Relaxed point defects in Cu2HgSnSe3S (Cm)

Each is one defect in a periodic cell, named by the atoms that it adds and removes. Nearby atoms may have rearranged, and its site needn't be the most stable one. Unless it was free, the lattice is the bulk crystal's, which may come from another functional.

One S vacancy (Cu12Hg6S5Se18Sn6), relaxed in r2SCAN:
47
Lattice="-4.0608 -8.1994 5.6756 4.0608 -8.1994 -5.6756 8.2161 -4.0997 5.6737" pbc="T T T"
Hg 5.422 -8.211 -3.189
Sn 2.533 -8.206 -2.989
Se 6.175 -10.253 -1.333
Se 2.055 -10.137 -1.279
Se 2.038 -6.281 -1.279
Cu 4.128 -10.38 -0.047
Cu 8.184 -10.171 0.028
Cu 4.109 -6.035 -0.048
Cu 4.167 -14.268 0.111
Se 4.189 -8.203 1.118
Se 3.968 -16.407 1.242
S 4.104 -12.286 1.219
Se 8.527 -12.298 1.167
Se 0.106 -12.207 1.19
S -0.048 -8.207 1.222
S 8.147 -8.203 1.178
Se 0.061 -4.205 1.222
S 4.028 -4.126 1.212
Sn 6.096 -16.379 2.715
Hg 6.322 -12.298 2.66
Sn 6.209 -8.227 2.713
Hg 10.127 -16.312 2.791
Sn 2.174 -12.317 2.769
Hg 10.209 -8.32 2.772
Hg 2.075 -8.188 2.761
Sn 2.125 -4.093 2.798
Se 6.169 -18.382 4.347
Se 2.073 -14.362 4.312
Se 6.175 -14.39 4.348
Se 2.074 -10.306 4.397
Se -1.906 -10.221 4.36
Se 6.171 -10.213 4.356
Se -1.893 -6.216 4.359
Se 6.171 -6.23 4.36
Se 2.122 -6.098 4.434
Cu 8.306 -17.961 5.207
Cu 8.301 -6.647 5.241
Cu 4.107 -14.487 5.616
Cu 8.2 -14.188 5.652
Cu 8.187 -10.413 5.667
Cu 4.125 -10.131 5.659
Cu 4.153 -6.242 5.749
Cu 0.09 -10.34 5.787
Se 4.211 -12.318 6.765
S 4.012 -8.212 6.875
Hg 2.089 -12.309 8.382
Sn 6.212 -12.32 8.4

In in place of one Sn atom (Cu12Hg6InS6Se18Sn5, charge +1), loosely relaxed in r2SCAN:
48
Lattice="-4.0608 -8.1994 5.6756 4.0608 -8.1994 -5.6756 8.2161 -4.0997 5.6737" pbc="T T T"
S 3.96 -8.207 -4.509
Hg 6.02 -8.283 -3.001
Hg 2.098 -12.211 -2.859
Sn 2.088 -8.15 -2.899
Se 6.199 -10.314 -1.3
Se 2.054 -6.157 -1.293
Se 2.283 -10.107 -1.232
Cu 4.073 -14.242 -0.087
Cu 0.193 -10.129 -0.075
Cu 8.239 -9.993 -0.08
Cu 0.073 -14.481 0.01
Cu 4.093 -6.078 -0.022
Cu 4.271 -10.423 0.126
Cu 0.085 -6.296 0.092
Se 0.109 -12.311 1.075
Se 8.315 -12.089 1.136
Se 0.089 -4.115 1.145
S 4.017 -12.377 1.183
S -0.058 -8.268 1.159
Se 4.206 -8.23 1.152
S 8.111 -8.188 1.231
S 4.006 -4.166 1.186
S 7.912 -15.609 1.932
Hg 6.104 -12.164 2.627
In 5.747 -16.74 2.749
Sn 2.082 -12.329 2.737
Hg 2.041 -8.173 2.713
Sn 6.176 -8.194 2.799
Hg 6.015 -4.193 2.8
Sn 2.104 -4.137 2.774
Se 6.856 -14.545 3.778
Se 2.048 -14.355 4.33
Se -2.026 -6.202 4.308
Se 6.227 -18.512 4.423
Se 1.978 -10.316 4.358
Se -2.087 -10.226 4.358
Se 6.268 -10.216 4.412
Se 2.101 -6.128 4.416
Se 6.087 -6.26 4.491
Cu 4.131 -10.707 5.117
Cu -0.057 -10.458 5.687
Cu 8.177 -6.043 5.675
Cu 4.096 -6.063 5.846
Cu 3.676 -14.408 6.039
Se -0.047 -8.234 6.663
Se 4.165 -12.288 6.854
Hg 6.21 -16.383 8.364
Sn 6.24 -12.337 8.403

In in place of one Sn atom (Cu12Hg6InS6Se18Sn5, atomic moments summing to 0.8 μB), loosely relaxed in r2SCAN:
48
Lattice="-4.0608 -8.1994 5.6756 4.0608 -8.1994 -5.6756 8.2161 -4.0997 5.6737" pbc="T T T"
S 3.994 -8.21 -4.49
Hg 5.978 -8.137 -2.809
Hg 2.48 -12.272 -2.639
Se 6.245 -10.38 -1.275
Se 1.946 -10.122 -1.287
Se 2.026 -6.173 -1.327
Cu 4.143 -9.812 -0.545
Cu 4.176 -14.751 -0.189
Cu 4.099 -6.017 -0.124
Cu 0.025 -6.256 0.014
Cu 0.06 -14.442 0.105
Cu 8.281 -9.948 0.087
Cu 0.047 -10.212 0.242
Se 0.046 -4.035 1.003
Se 4.165 -8.135 1.09
S 4.028 -4.163 1.11
Se 0.25 -12.359 1.228
Se 8.256 -12.056 1.194
S -0.075 -8.158 1.184
S 7.12 -15.246 1.344
S 8.063 -8.082 1.256
S 5.393 -13.976 1.497
Sn 2.641 -12.387 2.452
Sn 2.087 -4.033 2.596
Sn 10.29 -12.232 2.686
Hg 2.072 -8.42 2.703
Sn 6.134 -8.139 2.749
Hg 5.898 -3.908 2.824
In 5.687 -16.338 3.049
Hg 6.462 -12.34 3.233
Se 2.081 -6.111 4.031
Se 1.947 -10.462 4.242
Se 2.09 -14.225 4.348
Se -2.105 -10.204 4.255
Se 6.131 -6.126 4.349
Se -1.995 -6.239 4.426
Se 6.23 -18.37 4.48
Se 6.127 -10.058 4.487
Se 6.134 -14.436 4.822
Cu 4.027 -10.664 5.209
Cu 4.087 -5.837 5.423
Cu -0.081 -10.547 5.516
Cu 8.191 -5.954 5.593
Cu 3.978 -14.346 5.799
Se -0.182 -8.577 6.819
Se 4.054 -12.217 6.941
Hg 6.242 -16.418 8.265
Sn 6.19 -12.282 8.351

In in place of one Sn atom (Cu24Hg12InS12Se36Sn11, charge -1), relaxed in r2SCAN:
96
Lattice="-12.3085 0 -5.6731 -0.063 8.1994 -11.3499 -0.063 -8.1994 -11.3499" pbc="T T T"
Hg -10.297 0.004 -25.656
Se -10.366 -2.112 -23.996
Se -10.364 2.106 -23.994
Cu -8.323 -1.933 -22.695
Cu -8.322 1.929 -22.695
Se -12.314 -0.004 -21.574
Se -4.12 -0.004 -21.579
S -8.37 -0.004 -21.505
S -0.17 -0.004 -21.492
Sn -10.293 -0.001 -19.96
Hg -6.255 0.001 -19.959
Sn -2.103 -0.004 -19.963
Hg -10.354 -4.11 -19.949
Hg -10.356 4.112 -19.947
Se -10.336 -6.219 -18.326
Se -6.241 -2.118 -18.326
Se -10.328 -1.989 -18.321
Se -2.148 -1.986 -18.316
Se -10.33 1.984 -18.32
Se -2.151 1.98 -18.321
Se -6.239 2.113 -18.325
Se -10.332 6.215 -18.321
Cu -8.287 -6.035 -17.018
Cu -8.288 -2.171 -17.017
Cu -0.104 -2.17 -17.02
Cu -4.203 -1.938 -17.016
Cu -4.203 1.932 -17.015
Cu -8.286 2.165 -17.018
Cu -0.106 2.165 -17.025
Cu -8.286 6.03 -17.014
Se -12.267 -4.107 -15.903
Se -4.106 -4.102 -15.895
Se -8.181 -0.005 -15.903
Se -12.268 4.098 -15.901
Se -4.105 4.092 -15.897
S -8.319 -4.104 -15.829
S -0.153 -4.104 -15.83
S -4.242 -0.004 -15.827
S -8.318 4.094 -15.828
S -0.154 4.094 -15.831
Sn -10.247 -4.11 -14.289
Sn -2.085 -4.115 -14.286
Hg -10.312 -0.002 -14.267
Sn -6.168 -0.002 -14.28
Hg -2.136 0 -14.263
Sn -10.245 4.104 -14.287
Sn -2.085 4.109 -14.287
Hg -6.227 -4.178 -14.221
Hg -6.224 4.176 -14.225
Se -6.203 -1.995 -12.654
Se -6.206 1.99 -12.656
Se -6.206 -6.235 -12.613
Se -2.108 -6.1 -12.647
Se -10.293 -2.122 -12.646
Se -2.114 -2.125 -12.647
Se -10.293 2.114 -12.645
Se -2.113 2.119 -12.644
Se -2.112 6.094 -12.648
Se -6.207 6.228 -12.613
Cu -4.162 -6.035 -11.35
Cu -4.165 6.03 -11.351
Cu -0.073 -6.273 -11.344
Cu -4.169 -2.171 -11.344
Cu -8.25 -1.935 -11.345
Cu -0.071 -1.936 -11.347
Cu -8.252 1.932 -11.344
Cu -0.072 1.932 -11.344
Cu -4.17 2.166 -11.346
Cu -0.074 6.269 -11.345
Se -8.161 -4.1 -10.218
Se -12.249 -0.005 -10.216
S -8.292 -0.003 -10.15
Se -4.061 -0.005 -10.224
S -0.108 -0.005 -10.159
Se -8.159 4.091 -10.217
S -4.197 -4.104 -10.148
S -4.195 4.096 -10.15
Sn -6.133 -4.098 -8.619
Hg -2.09 -4.098 -8.602
Sn -10.229 -0.002 -8.617
Hg -6.193 0 -8.578
Sn -2.036 -0.003 -8.617
Sn -6.131 4.094 -8.618
Hg -2.09 4.096 -8.596
Se -6.17 -2.125 -6.965
Se -2.067 -1.99 -6.979
Se -2.071 1.981 -6.977
Se -6.169 2.119 -6.963
Cu -0.036 -2.167 -5.668
Cu -4.123 -1.947 -5.679
Cu -4.128 1.939 -5.673
Cu -0.036 2.16 -5.668
Se -8.121 -0.004 -4.582
S -4.165 -0.007 -4.518
Hg -2.153 0 -2.966
In -6.103 -0.004 -2.948

One Se vacancy (Cu12Hg6S6Se17Sn6), relaxed in r2SCAN:
47
Lattice="-4.0608 -8.1994 5.6756 4.0608 -8.1994 -5.6756 8.2161 -4.0997 5.6737" pbc="T T T"
S 3.955 -8.177 -4.513
Hg 6.014 -8.255 -3.01
Sn 2.075 -7.741 -2.886
Hg 2.081 -4.827 -2.652
Se 6.141 -10.284 -1.292
Se 2.031 -9.941 -1.328
Cu 4.045 -10.341 -0.067
Cu 4.047 -14.202 0
Cu 0.009 -10.118 -0.006
Cu 0.042 -1.907 -0.035
Cu -0.003 -14.395 0.052
Cu 8.173 -10.126 0.066
Cu 4.556 -5.973 0.357
Se 8.311 -12.309 1.134
Se 0.065 -12.253 1.196
S 4.024 -12.248 1.173
Se 4.195 -8.181 1.156
Se 0.096 -4.055 1.177
S 4.045 -4.023 1.226
S -0.074 -8.207 1.253
S 8.188 -8.218 1.279
Sn 6.173 -16.405 2.749
Sn 2.114 -12.286 2.744
Hg 6.165 -12.344 2.671
Hg 10.22 -16.25 2.844
Sn -2.009 -8.286 2.811
Hg 2.059 -8.191 2.783
Sn 6.243 -8.184 2.762
Sn 2.123 -4.106 2.791
Se 2.134 -14.328 4.341
Se -2.026 -10.412 4.303
Se 6.142 -10.219 4.349
Se 6.157 -18.37 4.41
Se 6.167 -14.406 4.381
Se 2.09 -10.312 4.411
Se -2.037 -6.201 4.367
Se 6.17 -6.213 4.418
Se 2.079 -6.09 4.429
Cu -0.022 -10.314 5.625
Cu 4.148 -14.514 5.728
Cu 4.126 -10.146 5.723
Cu 4.127 -6.3 5.718
Cu 7.772 -10.296 6.062
Se 4.216 -12.325 6.836
Se 0.097 -8.176 6.795
S 4.073 -8.215 6.921
Hg 2.104 -12.287 8.479
